Relaxed structures from a DFT study of the asymmetric 46.4° grain boundary (12 -11 5)/(16 -3 -5) (Σ29) in CsCl-type RhAl

They can include metastable forms and reference structures, such as a clean host or a free molecule. Learned potentials proposed many of the starting structures, and made any amorphous part.

A form of the boundary (179 Al and 179 Rh atoms), relaxed in r2SCAN:
358
Lattice="8.9356 0 -0.0013 -3.9714 16.9076 0.0152 -0.6679 5.9181 32.0989" pbc="T T T"
Rh 0 0 0
Rh 5.953 2.982 0.169
Al -0.493 11.425 0.168
Rh 2.973 5.949 0.361
Al 5.458 14.396 0.36
Al 6.453 0.466 0.524
Rh -0.001 8.918 0.522
Al 3.473 3.445 0.703
Rh 5.958 11.892 0.696
Al 0.492 6.415 0.891
Rh 2.979 14.861 0.876
Rh 3.969 0.935 1.041
Al 6.456 9.386 1.05
Rh 0.991 3.915 1.212
Al 3.479 12.363 1.223
Rh 6.948 6.878 1.402
Al 0.496 15.33 1.41
Al 1.491 1.4 1.569
Rh 3.976 9.853 1.566
Rh 0.996 12.832 1.74
Al 7.444 4.385 1.751
Al 4.468 7.348 1.932
Rh -1.982 15.786 1.909
Rh 7.941 1.873 2.075
Al 1.498 10.328 2.077
Rh 4.958 4.852 2.273
Al -1.492 13.294 2.286
Rh 1.986 7.816 2.445
Al 4.469 16.262 2.456
Al 5.464 2.35 2.602
Rh -0.99 10.79 2.602
Al 2.469 5.308 2.84
Rh 4.959 13.765 2.797
Rh 1.986 16.722 2.948
Al -0.497 8.272 2.988
Rh 2.97 2.817 3.127
Al 5.471 11.265 3.149
Rh -0.001 5.778 3.33
Al 2.481 14.228 3.371
Rh 5.965 8.734 3.486
Al -0.505 17.193 3.483
Al 0.512 3.296 3.637
Rh 2.991 11.734 3.643
Al 6.452 6.227 3.9
Rh -0.003 14.697 3.856
Rh 1.005 0.742 3.971
Al 3.484 9.215 4.028
Rh 6.954 3.753 4.167
Al 0.512 12.226 4.187
Rh 3.97 6.706 4.367
Al -2.494 15.149 4.403
Al 7.448 1.234 4.49
Rh 0.999 9.697 4.48
Rh -1.995 12.673 4.7
Al 4.461 4.225 4.755
Al 1.481 7.146 4.943
Rh 3.977 15.632 4.891
Rh 4.933 1.703 4.964
Al -1.489 10.166 5.044
Rh 1.972 4.688 5.288
Al 4.477 13.145 5.343
Rh -0.978 7.602 5.424
Rh 4.971 10.626 5.543
Al 1.474 16.064 5.461
Al 2.483 2.197 5.579
Rh 2.012 13.616 5.801
Rh -1.003 16.551 5.909
Rh 0.004 2.64 5.963
Al -0.447 5.127 5.991
Al 5.45 8.051 5.985
Al 2.548 11.178 6.053
Rh 6.022 5.591 6.329
Rh 2.977 8.578 6.396
Rh -0.029 11.611 6.529
Al -0.438 14.081 6.456
Al -3.549 16.991 6.525
Al 6.393 3.159 6.553
Al 0.453 9.081 6.833
Rh -2.934 14.539 6.834
Rh 2.915 17.557 6.804
Al 3.562 6.098 6.898
Rh 3.896 3.632 7.158
Al -2.522 12.075 7.218
Rh -2.029 9.486 7.361
Al 0.426 17.942 7.378
Rh 1.131 6.595 7.464
Al 3.613 15.076 7.526
Rh 3.972 12.573 7.816
Rh 1.882 1.501 7.858
Al 4.392 9.811 7.941
Rh 1.155 15.436 7.998
Al -1.275 6.996 8.075
Al 8.289 2.325 8.232
Al 1.468 4.201 8.202
Rh 1.923 10.564 8.257
Al -1.336 15.939 8.425
Rh 5.198 7.314 8.536
Rh 5.822 2.436 8.826
Al -0.595 10.948 8.827
Rh -1.038 13.431 8.864
Al 1.467 13.01 9.004
Rh 7.759 4.627 9.307
Al 1.103 8.611 9.281
Rh 3.641 17.147 9.34
Al 3.359 2.565 9.461
Al 3.002 6.643 9.54
Rh 5.859 11.03 9.467
Al 5.15 4.775 9.561
Rh 5.531 15.094 9.587
Al 1.203 17.182 9.897
Rh -1.327 8.791 9.965
Al 3.34 11.093 10.088
Rh 0.779 2.444 10.158
Al 3.1 14.964 10.31
Rh 0.64 6.567 10.383
Al 5.137 8.81 10.522
Rh -1.307 17.214 10.572
Al 7.23 2.372 10.792
Rh 0.76 10.829 10.821
Al 5.222 12.997 10.77
Rh 2.708 4.5 10.868
Al 7.08 6.531 10.917
Rh 0.667 14.98 10.981
Rh 2.698 8.675 11.236
Al -3.732 17.07 11.214
Rh 4.704 2.305 11.497
Al 0.179 4.408 11.527
Al -1.727 10.817 11.487
Al -1.79 14.882 11.542
Rh 4.66 6.509 11.613
Rh 2.649 12.892 11.611
Al 0.195 8.584 11.945
Rh 2.693 17.038 12.021
Al 2.221 2.259 12.148
Rh 4.683 10.746 12.146
Rh 6.63 4.37 12.233
Al 0.144 12.831 12.187
Al 2.162 6.461 12.416
Rh 4.665 14.883 12.448
Al 0.183 16.965 12.587
Rh 6.628 8.536 12.664
Al 2.2 10.65 12.839
Al 4.156 4.321 12.919
Rh 4.671 19.104 12.86
Rh -2.303 12.767 13.013
Al 2.131 14.843 13.125
Rh -0.326 6.381 13.154
Al 4.161 8.475 13.294
Rh -2.299 16.923 13.357
Rh -0.302 10.597 13.529
Al 2.186 19.039 13.529
Rh 1.666 4.239 13.697
Al 4.138 12.703 13.677
Al 6.113 6.327 13.794
Rh -0.337 14.774 13.83
Al 4.166 16.87 14.045
Rh 1.665 8.428 14.058
Al 6.144 10.533 14.217
Rh -0.311 18.979 14.237
Al 8.099 4.178 14.347
Rh 1.646 12.63 14.411
Rh 3.648 6.275 14.528
Al -2.812 14.726 14.552
Al -0.819 8.365 14.727
Rh 1.649 16.816 14.754
Rh 3.659 10.463 14.905
Al -2.796 18.911 14.924
Rh 5.621 4.121 15.067
Al -0.835 12.575 15.078
Al 1.153 6.211 15.247
Rh 3.638 14.669 15.247
Rh 5.622 8.302 15.438
Al -0.824 16.755 15.435
Al 1.167 10.409 15.621
Rh 3.644 18.861 15.619
Al 3.135 4.055 15.768
Rh 5.608 12.508 15.809
Rh 7.599 6.152 15.935
Al 1.139 14.608 15.949
Al 3.153 8.246 16.144
Rh -3.308 16.702 16.159
Rh -1.316 10.345 16.284
Al 1.157 18.799 16.325
Rh 0.647 3.993 16.474
Al 3.124 12.444 16.473
Al 5.116 6.099 16.659
Rh -1.331 14.551 16.656
Rh 0.654 8.184 16.847
Al 3.139 16.642 16.847
Al 5.127 10.279 17.015
Rh -1.329 18.733 17.027
Al 7.087 3.943 17.17
Rh 0.633 12.391 17.189
Rh 2.643 6.037 17.34
Al 5.11 14.488 17.367
Al 7.104 8.127 17.541
Rh 0.644 16.578 17.565
Rh 2.646 10.224 17.683
Al -3.808 18.675 17.747
Rh 4.602 3.875 17.857
Al -1.852 12.32 17.877
Al 0.125 5.983 18.049
Rh 2.627 14.426 18.035
Rh 4.629 8.079 18.263
Al -1.822 16.526 18.3
Al 0.154 10.151 18.417
Rh 2.626 18.615 18.396
Al 2.105 3.814 18.564
Rh 4.593 12.256 18.565
Rh 6.59 5.931 18.737
Al 0.13 14.379 18.799
Rh 4.618 16.473 18.94
Al 2.16 8.01 18.969
Rh 6.594 10.086 19.081
Rh -0.379 3.749 19.233
Al 0.136 18.533 19.175
Al 2.092 12.203 19.255
Rh -2.337 14.318 19.429
Al 4.109 5.889 19.507
Rh -0.373 7.97 19.645
Al 2.13 16.393 19.678
Al 6.042 3.687 19.931
Al 4.148 10.022 19.907
Rh -0.391 12.107 19.948
Rh -2.338 18.484 19.861
Rh 1.598 5.815 20.073
Al 4.097 14.27 20.149
Rh 1.643 9.961 20.482
Rh -0.368 16.345 20.481
Al 6.081 7.971 20.552
Al 6.019 12.037 20.607
Al 4.112 18.446 20.567
Rh -0.412 20.548 20.597
Al 8.024 5.783 20.88
Rh 1.593 14.178 20.858
Rh 3.625 7.873 21.113
Al -2.788 16.322 21.177
Rh 1.584 18.353 21.226
Al -0.93 9.856 21.323
Rh 3.532 12.025 21.273
Al -2.939 20.482 21.302
Rh 5.598 5.639 21.522
Al -0.846 14.043 21.572
Rh 3.652 16.286 21.71
Al 1.192 7.89 21.784
Rh 3.513 20.41 21.936
Al 0.952 11.76 22.006
Rh 5.619 14.063 22.129
Al 3.089 5.672 22.196
Rh -1.239 7.76 22.506
Al -0.859 18.079 22.532
Rh -1.568 11.824 22.627
Al 1.289 16.211 22.553
Al 0.932 20.289 22.632
Rh 0.651 5.707 22.754
Al 3.189 14.242 22.813
Rh -3.468 18.226 22.787
Al 2.825 9.843 23.09
Rh 5.33 9.422 23.23
Al 4.886 11.906 23.266
Rh -1.531 20.418 23.268
Rh -0.906 15.539 23.558
Al 5.628 6.914 23.669
Rh 2.368 12.289 23.837
Al 2.824 18.653 23.891
Al -3.997 20.529 23.861
Al 5.567 15.857 24.018
Rh 3.137 7.417 24.095
Al -0.1 13.042 24.152
Rh 2.41 21.353 24.236
Rh 0.319 10.281 24.278
Al 0.679 7.777 24.568
Rh 3.161 16.258 24.63
Al 3.865 4.912 24.716
Rh 6.32 13.367 24.733
Al 6.814 10.779 24.875
Rh 0.396 19.221 24.936
Al 0.729 16.755 25.196
Rh 1.377 5.296 25.29
Rh 7.225 8.315 25.259
Al 3.839 13.772 25.261
Al -2.101 19.694 25.541
Al 7.841 5.862 25.569
Al 4.729 8.772 25.638
Rh 4.32 11.243 25.564
Rh 1.314 14.275 25.697
Rh -1.73 17.263 25.764
Al 1.744 11.675 26.041
Al -1.158 14.802 26.109
Al 4.739 17.727 26.102
Rh 4.288 20.213 26.131
Rh 5.294 6.302 26.185
Rh 2.28 9.238 26.292
Al 1.808 20.657 26.514
Al 2.818 6.789 26.633
Rh -0.679 12.227 26.551
Rh 5.27 15.251 26.669
Al -0.185 9.708 26.751
Rh 2.32 18.165 26.806
Al 5.781 12.687 27.05
Rh -0.641 21.15 27.13
Rh 0.315 7.221 27.203
Al 2.81 15.708 27.151
Al -0.17 18.628 27.338
Rh 6.286 10.181 27.393
Rh 3.293 13.156 27.614
Al -3.156 21.62 27.604
Al 6.785 7.705 27.69
Rh 0.322 16.147 27.727
Al 3.779 10.627 27.907
Rh -2.662 19.1 27.926
Rh 7.258 5.204 28.108
Al 0.807 13.638 28.065
Rh 4.295 8.157 28.238
Al -2.16 16.626 28.193
Rh 1.301 11.119 28.45
Al 3.779 19.558 28.456
Al 4.796 5.66 28.611
Rh -1.673 14.12 28.608
Al 1.811 8.625 28.722
Rh 4.293 17.075 28.763
Al -1.179 11.589 28.944
Rh 1.321 20.037 28.967
Rh 2.305 6.131 29.145
Al 4.789 14.581 29.105
Rh -0.667 9.088 29.297
Al 1.823 17.546 29.254
Rh 5.282 12.063 29.492
Al -1.173 20.503 29.491
Al -0.177 6.592 29.638
Rh 2.305 15.038 29.649
Al 5.784 9.56 29.807
Rh -0.667 18.002 29.82
Al 2.794 12.526 30.016
Rh -3.649 20.98 30.019
Rh 6.273 7.068 30.185
Al -0.176 15.505 30.161
Al -3.152 18.469 30.343
Rh 3.296 10.022 30.353
Rh 0.316 13.001 30.527
Al 2.801 21.454 30.525
Al 3.795 7.524 30.684
Rh -2.657 15.975 30.692
Al 0.813 10.49 30.87
Rh 3.301 18.939 30.882
Al -2.165 13.467 31.044
Rh 0.322 21.918 31.053
Rh 1.313 7.993 31.218
Al 3.799 16.438 31.203
Rh -1.666 10.962 31.398
Al 0.819 19.409 31.391
Rh 4.293 13.935 31.571
Al -2.161 22.388 31.57
Al -1.166 8.457 31.733
Rh 1.318 16.905 31.733
Al 4.784 11.429 31.925
Rh -1.662 19.871 31.924
Al 1.814 14.372 32.099

A form of the boundary (185 Al and 185 Rh atoms), relaxed in r2SCAN:
370
Lattice="8.9356 0 0.0039 -3.9714 16.9076 0.0056 1.269 7.2744 33.1819" pbc="T T T"
Rh 2.979 1.481 0.103
Al 5.458 9.937 0.11
Rh -0.001 4.458 0.263
Al 2.481 12.915 0.273
Rh 5.955 7.436 0.435
Al -0.494 15.89 0.448
Al 0.495 1.95 0.637
Rh 2.977 10.402 0.632
Al 6.455 4.928 0.792
Rh -0.003 13.382 0.791
Al 3.478 7.905 0.967
Rh -2.978 16.359 0.964
Rh 6.952 2.413 1.143
Al 0.493 10.872 1.161
Rh 3.973 5.396 1.307
Al -2.478 13.849 1.327
Rh 0.994 8.374 1.489
Al 3.476 16.826 1.501
Al 4.469 2.884 1.676
Rh -1.985 11.337 1.671
Al 1.495 5.87 1.814
Rh 3.976 14.319 1.826
Al -1.498 8.833 2.039
Rh 0.993 17.293 2.017
Rh 1.992 3.344 2.181
Al 4.469 11.805 2.211
Rh -0.998 6.335 2.337
Al 1.496 14.794 2.357
Rh 4.958 9.305 2.545
Al 2.48 0.843 2.584
Al -0.498 3.816 2.713
Rh 1.984 12.267 2.697
Al 5.469 6.81 2.893
Rh -0.993 15.257 2.88
Rh 0.004 1.316 3.079
Al 2.478 9.763 3.124
Rh 5.96 4.279 3.217
Al -0.497 12.736 3.253
Rh 2.989 7.275 3.386
Al 5.486 15.744 3.401
Al 6.454 1.769 3.627
Rh -0.003 10.231 3.598
Rh 5.97 13.201 3.749
Al 3.479 4.758 3.757
Al 0.504 7.758 3.936
Rh 2.992 16.196 3.919
Rh 3.978 2.245 4.109
Rh 0.986 5.233 4.192
Al 6.442 10.684 4.151
Al 3.484 13.692 4.246
Rh 6.934 8.207 4.455
Al 0.506 16.668 4.513
Rh 3.97 11.169 4.628
Al 1.483 2.681 4.682
Rh 0.98 14.152 4.734
Al 7.438 5.711 4.785
Rh -1.971 17.133 5.03
Rh 7.954 3.164 5.137
Al 4.479 8.678 5.112
Al 1.481 11.588 5.202
Rh 4.961 6.162 5.284
Al -1.464 14.645 5.353
Rh 2.012 9.142 5.557
Al 5.433 3.584 5.734
Rh -0.982 12.059 5.674
Rh 4.989 15.111 5.748
Al 4.531 17.606 5.707
Al 2.53 6.708 5.783
Rh 2.042 18.061 6.044
Rh 2.958 4.125 6.103
Al -0.419 9.598 6.212
Rh -0.065 7.15 6.276
Al 5.406 12.507 6.262
Al 2.473 15.641 6.358
Rh 2.925 13.079 6.543
Al 0.454 4.616 6.565
Rh 6.039 10.068 6.567
Al 3.608 1.654 6.677
Rh -0.045 16.057 6.921
Rh 6.872 5.006 7.095
Al 6.412 7.637 7.058
Al 0.44 13.437 7.138
Rh 1.179 2.121 7.207
Al 3.665 10.6 7.275
Al 4.342 5.349 7.641
Rh 3.974 8.094 7.595
Rh -2.055 13.886 7.613
Al 7.713 2.613 7.725
Rh 1.211 10.949 7.772
Al -2.481 16.56 7.866
Rh 1.876 6.119 7.984
Al 4.366 14.572 7.984
Al -1.292 11.296 8.239
Rh 3.957 17.032 8.196
Rh 5.392 2.409 8.586
Al -0.625 6.397 8.579
Rh 1.876 14.813 8.586
Al 1.258 8.519 8.777
Al 1.164 4.097 9.024
Rh 3.598 12.582 9.104
Rh 5.786 6.404 9.236
Al -0.619 14.95 9.215
Al 3.027 2.067 9.319
Rh 5.547 10.534 9.384
Al 1.216 17.005 9.595
Rh 7.607 4.221 9.714
Al 1.177 12.656 9.67
Al 3.293 6.48 9.853
Rh 7.73 8.472 9.898
Rh 5.714 14.824 9.919
Al 3.084 10.381 10.024
Rh -3.346 18.913 10.113
Al 5.114 4.211 10.261
Rh -1.314 12.682 10.324
Al 5.171 8.425 10.517
Rh 0.754 6.268 10.583
Al 3.248 14.742 10.56
Al 3.11 18.823 10.589
Rh 0.674 10.45 10.742
Rh -1.301 16.851 10.655
Rh 2.677 4.115 11.034
Al 5.181 12.53 10.963
Al 7.203 6.27 11.223
Rh 0.726 14.703 11.249
Al 5.096 16.781 11.265
Rh 2.652 8.332 11.368
Al 7.11 10.426 11.404
Rh 0.671 18.866 11.432
Al 0.176 4.021 11.688
Rh 2.669 12.499 11.781
Rh 4.661 6.18 11.918
Al -1.771 14.623 11.92
Al 0.165 8.279 11.988
Rh 2.641 16.738 12.038
Rh 4.631 10.345 12.216
Al -1.834 18.814 12.178
Al 0.174 12.435 12.348
Rh 6.618 3.991 12.423
Al 2.186 6.095 12.61
Rh 4.649 14.568 12.624
Al 0.164 16.681 12.71
Rh 6.621 8.217 12.751
Al 2.122 10.298 12.88
Rh 4.615 18.736 12.901
Al 4.153 3.927 13.074
Rh 6.619 12.39 13.116
Rh 8.618 6.041 13.307
Al 2.17 14.498 13.297
Al 4.13 8.152 13.427
Rh -2.326 16.599 13.466
Rh -0.342 10.236 13.6
Al 2.133 18.693 13.573
Rh 1.644 3.877 13.824
Al 4.144 12.329 13.799
Al 6.134 5.977 13.97
Rh -0.324 14.438 13.994
Al 4.115 16.543 14.13
Rh 1.64 8.08 14.171
Al 6.109 10.179 14.297
Rh -0.338 18.635 14.297
Al 8.097 3.814 14.484
Rh 1.638 12.274 14.516
Rh 3.642 5.918 14.69
Al 6.124 14.376 14.683
Al 8.097 8.024 14.835
Rh 1.632 16.477 14.871
Rh 3.624 10.118 15.015
Al -2.837 18.572 14.999
Rh 5.612 3.76 15.207
Al -0.837 12.214 15.187
Al 1.153 5.862 15.389
Rh 3.632 14.318 15.392
Rh 5.616 7.961 15.543
Al -0.845 16.419 15.542
Al 1.134 10.058 15.707
Rh 3.618 18.514 15.712
Al 3.129 3.701 15.895
Rh 5.614 12.157 15.905
Rh 7.596 5.8 16.087
Al 1.147 14.258 16.087
Al 3.127 7.9 16.245
Rh 5.608 16.358 16.246
Rh 7.589 9.999 16.415
Al 1.13 18.454 16.413
Rh 0.642 3.644 16.589
Al 3.124 12.098 16.599
Al 5.103 5.728 16.779
Rh -1.356 14.183 16.777
Rh 0.625 7.824 16.945
Al 3.106 16.282 16.946
Al 5.086 9.924 17.104
Rh -1.363 18.382 17.105
Rh 0.619 12.025 17.287
Al 3.105 20.481 17.296
Rh 2.615 5.668 17.48
Al 5.099 14.124 17.484
Al 7.079 7.763 17.649
Rh 0.617 16.221 17.649
Rh 2.601 9.864 17.8
Al 5.08 18.32 17.802
Al 7.071 11.968 18.005
Rh 0.621 20.422 17.984
Al 9.07 5.61 18.192
Rh 2.609 14.064 18.177
Rh 4.601 7.705 18.321
Al -1.864 16.158 18.357
Al 0.109 9.806 18.509
Rh 2.591 18.264 18.501
Rh 4.595 11.908 18.676
Al -1.864 20.368 18.707
Rh 6.571 5.547 18.894
Al 0.125 14.003 18.895
Rh 4.594 16.102 19.02
Al 2.118 7.639 19.061
Rh 6.557 9.744 19.197
Al 0.099 18.205 19.221
Al 2.089 11.853 19.392
Rh 4.59 20.305 19.368
Al 4.1 5.489 19.618
Rh 6.575 13.946 19.591
Rh 8.559 7.583 19.726
Al 2.103 16.03 19.764
Al 4.063 9.684 19.894
Rh -2.385 18.141 19.884
Rh -0.386 11.792 20.075
Al 2.08 20.255 20.117
Rh 1.618 5.446 20.291
Al 4.111 13.884 20.311
Rh -0.388 15.965 20.44
Al 6.069 7.501 20.482
Rh 1.584 9.614 20.567
Al 4.047 18.087 20.581
Al 6.059 11.747 20.843
Rh -0.385 20.191 20.768
Al 8.067 5.368 21.013
Rh 1.602 13.837 20.975
Rh 3.592 7.444 21.153
Al 6.068 15.903 21.203
Al 8.004 9.559 21.272
Rh 1.573 18.002 21.274
Rh 3.564 11.683 21.41
Al 6.058 20.161 21.503
Rh 5.563 5.316 21.759
Al -0.877 13.756 21.788
Rh 3.581 15.85 21.824
Al 1.137 7.401 21.926
Rh 5.507 9.479 21.943
Al -0.97 17.912 21.968
Al 1.052 11.652 22.229
Rh 3.556 20.067 22.157
Rh 5.559 13.732 22.449
Rh 7.534 7.331 22.537
Al 3.123 5.359 22.602
Al 2.985 9.44 22.631
Rh 5.479 17.914 22.608
Al 1.062 15.757 22.675
Rh 7.547 11.5 22.867
Al 1.119 19.971 22.931
Rh 9.58 5.269 23.078
Al 3.149 13.801 23.167
Rh 0.519 9.358 23.272
Rh -1.497 15.71 23.293
Al 2.94 17.702 23.338
Al 5.057 11.526 23.522
Rh -1.374 19.961 23.478
Al 5.018 7.177 23.596
Rh 0.686 13.648 23.807
Al 3.207 22.115 23.872
Al 6.852 9.232 23.976
Rh 0.448 17.778 23.956
Rh 2.635 11.6 24.087
Al 5.069 20.085 24.168
Al 4.975 15.663 24.415
Rh 4.357 9.369 24.605
Al 6.858 17.785 24.613
Rh 0.841 21.773 24.605
Rh 2.276 7.15 24.996
Al 7.525 12.886 24.952
Al 1.868 9.61 25.208
Rh 4.357 18.063 25.207
Al 8.714 7.622 25.325
Rh 5.022 13.233 25.42
Al -1.479 21.569 25.466
Rh 8.288 10.296 25.578
Rh 2.259 16.088 25.597
Al 1.891 18.833 25.55
Al 2.569 13.582 25.916
Rh 5.055 22.061 25.984
Al 5.793 10.745 26.053
Al -0.179 16.545 26.133
Rh -0.639 19.176 26.096
Rh 6.279 8.125 26.271
Al 2.625 22.528 26.515
Rh 3.308 11.103 26.649
Rh 0.194 14.114 26.624
Al 5.779 19.566 26.626
Al 3.76 8.541 26.833
Al 0.828 11.675 26.93
Rh 6.298 17.032 26.915
Al 6.652 14.584 26.979
Rh 4.191 6.121 27.148
Rh 3.275 20.057 27.089
Rh 1.244 9.071 27.443
Al 3.703 17.474 27.408
Al 1.702 6.576 27.485
Rh 7.215 12.123 27.518
Al 0.8 20.598 27.458
Rh 4.221 15.04 27.635
Al 7.697 9.537 27.838
Rh 1.272 18.02 27.907
Al 4.752 12.594 27.99
Al 1.754 15.504 28.08
Rh -1.721 21.018 28.055
Rh 8.204 7.049 28.162
Al -1.205 18.471 28.406
Rh 5.253 10.03 28.458
Al 4.751 21.501 28.509
Rh 2.263 13.013 28.563
Al 5.727 7.514 28.678
Rh -0.701 15.975 28.737
Al 2.749 10.49 28.945
Al -0.209 13.498 29.04
Rh 5.247 18.949 29
Rh 2.256 21.937 29.082
Rh 3.241 7.986 29.273
Al 5.729 16.424 29.255
Rh 0.263 10.981 29.443
Al 2.754 19.424 29.435
Rh 6.236 13.951 29.594
Al -0.221 22.413 29.564
Al 0.747 8.438 29.791
Rh 3.245 16.907 29.805
Al 6.731 11.446 29.938
Rh 0.273 19.903 29.974
Al 3.755 14.419 30.067
Rh 6.229 22.866 30.112
Rh 7.226 8.925 30.311
Al 0.764 17.372 30.298
Rh 4.249 11.915 30.494
Al 6.731 20.366 30.478
Rh 1.275 14.877 30.646
Al 3.753 23.339 30.607
Al 4.737 9.388 30.834
Rh 7.232 17.847 30.854
Al 1.764 12.377 30.98
Rh 4.241 20.838 31.01
Rh 5.24 6.889 31.175
Al 7.731 15.349 31.152
Rh 2.257 9.863 31.365
Al 4.738 18.312 31.377
Rh 8.218 12.845 31.52
Al 1.764 21.298 31.516
Al 2.757 7.356 31.69
Rh 5.239 15.808 31.702
Al 8.711 10.333 31.864
Rh 2.26 18.786 31.885
Al 5.74 13.31 32.03
Rh -0.718 21.769 32.048
Rh 9.211 7.823 32.227
Al 2.755 16.277 32.224
Rh 6.236 10.8 32.4
Al -0.222 19.254 32.399
Rh 3.256 13.78 32.559
Al 5.738 22.232 32.554
Al 6.728 8.292 32.743
Rh 0.278 16.746 32.756
Al 3.752 11.267 32.918
Rh 6.234 19.724 32.928
Al 0.775 14.245 33.081
Rh 3.254 22.701 33.088
